Relaxed structures: P-6m2 WN(10-10) on Pn-3m SiC2N4(100)

5 cells of WN(10-10) on 1 of SiC2N4(100), with [1-21-6] along [010]; the film is strained by +4.4% and +2.8% in the plane and −2.3% along its normal. The learned potential PET-MAD placed the film on the substrate, for up to three pairs of terminations. DFT then relaxed up to 6 Å on each side of the interface, with the rest of the substrate held and the rest of the film rigid, and the same atoms of each slab alone.

The interface (12 C, 49 N, 6 Si and 25 W atoms), relaxed in r2SCAN+rVV10:
92
Lattice="6.6394 0 0 0 6.6394 0 0 0 44.8" pbc="T T F"
N 6.25 0.354 7.142
C 5.962 1.147 7.953
N 5.722 2.094 8.822
Si 4.474 2.384 9.772
N 3.151 1.415 10.003
C 2.099 1.264 10.595
N 4.364 3.817 10.631
C 5.108 4.778 10.776
N 5.747 5.762 10.96
N 1.057 1.089 11.151
Si 0.055 0.045 12.032
N 5.674 0.966 12.961
N 0.966 5.674 12.961
C 4.98 1.66 13.655
C 1.66 4.98 13.655
N 4.286 2.354 14.349
N 2.354 4.286 14.349
Si 3.32 3.32 15.315
N 2.354 2.354 16.281
N 4.286 4.286 16.281
C 1.66 1.66 16.975
C 4.98 4.98 16.975
N 0.966 0.966 17.669
N 5.674 5.674 17.669
Si 0 0 18.635
N 5.674 0.966 19.601
N 0.966 5.674 19.601
C 4.98 1.66 20.294
C 1.66 4.98 20.294
N 4.286 2.354 20.988
N 2.354 4.286 20.988
Si 3.285 3.282 21.95
N 2.264 2.221 22.777
N 4.26 4.29 22.907
C 1.561 1.59 23.521
C 4.752 5.085 23.657
N 0.824 0.991 24.275
N 5.216 5.924 24.42
N 1.093 4.889 24.555
C 2.026 4.207 24.94
Si 0.157 6.251 25.005
N 2.926 3.489 25.321
N 0.046 6.529 26.749
N 3.843 1.27 26.963
N 5.289 3.98 26.956
N 1.051 2.638 27.074
N 2.586 5.463 27.076
W 3.254 3.311 27.305
W 4.511 5.834 27.503
W 1.981 0.794 27.576
W 5.79 2.132 27.626
W 0.642 4.642 27.791
N 2.213 3.906 28.962
N 4.486 2.68 29.25
N 5.724 5.408 29.215
N 0.192 1.463 29.32
N 2.799 0.276 29.364
W 3.743 4.889 29.903
W 4.939 0.748 29.986
W 2.285 2.144 30.021
W 6.27 3.425 30.05
W 0.943 6.192 30.057
N 6.264 0.162 31.63
N 3.608 1.49 31.63
N 0.952 2.818 31.63
N 4.936 4.146 31.63
N 2.28 5.474 31.63
W 1.619 0.825 32.417
W 5.603 2.153 32.417
W 2.947 3.481 32.417
W 0.291 4.808 32.417
W 4.275 6.136 32.417
N 2.945 0.158 34.018
N 0.29 1.485 34.018
N 4.273 2.813 34.018
N 1.618 4.141 34.018
N 5.601 5.469 34.018
W 4.952 0.814 34.86
W 2.297 2.142 34.86
W 6.28 3.47 34.86
W 3.625 4.798 34.86
W 0.969 6.125 34.86
N 6.277 0.152 36.484
N 3.621 1.48 36.484
N 0.966 2.807 36.484
N 4.949 4.135 36.484
N 2.293 5.463 36.484
W 1.627 0.818 37.114
W 5.61 2.146 37.114
W 2.954 3.474 37.114
W 0.299 4.802 37.114
W 4.282 6.13 37.114

The slab of Pn-3m SiC2N4(100) alone (12 C, 24 N and 6 Si atoms), relaxed in r2SCAN+rVV10:
42
Lattice="6.6394 0 0 0 6.6394 0 0 0 33.6" pbc="T T F"
N 6.25 0.354 7.269
C 5.962 1.147 8.08
N 5.722 2.094 8.949
Si 4.474 2.384 9.899
N 3.151 1.415 10.13
C 2.099 1.264 10.722
N 4.364 3.817 10.758
C 5.108 4.778 10.903
N 5.747 5.762 11.087
N 1.057 1.089 11.278
Si 0.055 0.045 12.159
N 5.674 0.966 13.088
N 0.966 5.674 13.088
C 4.98 1.66 13.782
C 1.66 4.98 13.782
N 4.286 2.354 14.476
N 2.354 4.286 14.476
Si 3.32 3.32 15.442
N 2.354 2.354 16.408
N 4.286 4.286 16.408
C 1.66 1.66 17.102
C 4.98 4.98 17.102
N 0.966 0.966 17.796
N 5.674 5.674 17.796
Si 0 0 18.762
N 5.674 0.966 19.727
N 0.966 5.674 19.727
C 4.98 1.66 20.421
C 1.66 4.98 20.421
N 4.286 2.354 21.115
N 2.354 4.286 21.115
Si 3.316 3.316 22.084
N 2.324 2.346 23.031
N 4.265 4.329 23.031
C 5.313 4.681 23.499
C 1.903 1.436 23.684
N 6.376 5.08 23.897
N 1.413 0.544 24.337
Si 1.077 5.599 24.682
N 2.01 4.572 25.473
C 3.227 4.748 25.907
N 4.34 4.834 26.25

The strained slab of P-6m2 WN(10-10) alone (25 N and 25 W atoms), relaxed in r2SCAN+rVV10:
50
Lattice="6.6394 0 0 0 6.6394 0 0 0 24" pbc="T T F"
N 6.342 0.087 6.914
N 3.684 1.417 6.914
N 1.03 2.744 6.914
N 5.013 4.071 6.914
N 2.356 5.4 6.914
W 1.693 0.747 7.584
W 5.678 2.078 7.584
W 3.021 3.402 7.584
W 0.367 4.733 7.584
W 4.349 6.059 7.584
N 3.028 0.089 9.219
N 0.37 1.418 9.219
N 4.355 2.745 9.219
N 1.7 4.073 9.219
N 5.682 5.401 9.219
W 5.01 0.76 9.954
W 2.354 2.087 9.954
W 6.338 3.415 9.954
W 3.682 4.744 9.954
W 1.026 6.071 9.954
N 6.343 0.09 11.588
N 3.687 1.418 11.588
N 1.031 2.746 11.588
N 5.015 4.073 11.588
N 2.359 5.401 11.588
W 1.698 0.752 12.376
W 5.682 2.08 12.376
W 3.026 3.408 12.376
W 0.371 4.736 12.376
W 4.354 6.064 12.376
N 3.025 0.085 13.977
N 0.369 1.413 13.977
N 4.353 2.741 13.977
N 1.697 4.069 13.977
N 5.68 5.397 13.977
W 5.032 0.742 14.819
W 2.376 2.07 14.819
W 6.36 3.397 14.819
W 3.704 4.725 14.819
W 1.048 6.053 14.819
N 6.356 0.079 16.442
N 3.701 1.407 16.442
N 1.045 2.735 16.442
N 5.028 4.063 16.442
N 2.373 5.391 16.442
W 1.706 0.746 17.073
W 5.689 2.074 17.073
W 3.034 3.402 17.073
W 0.378 4.729 17.073
W 4.362 6.057 17.073
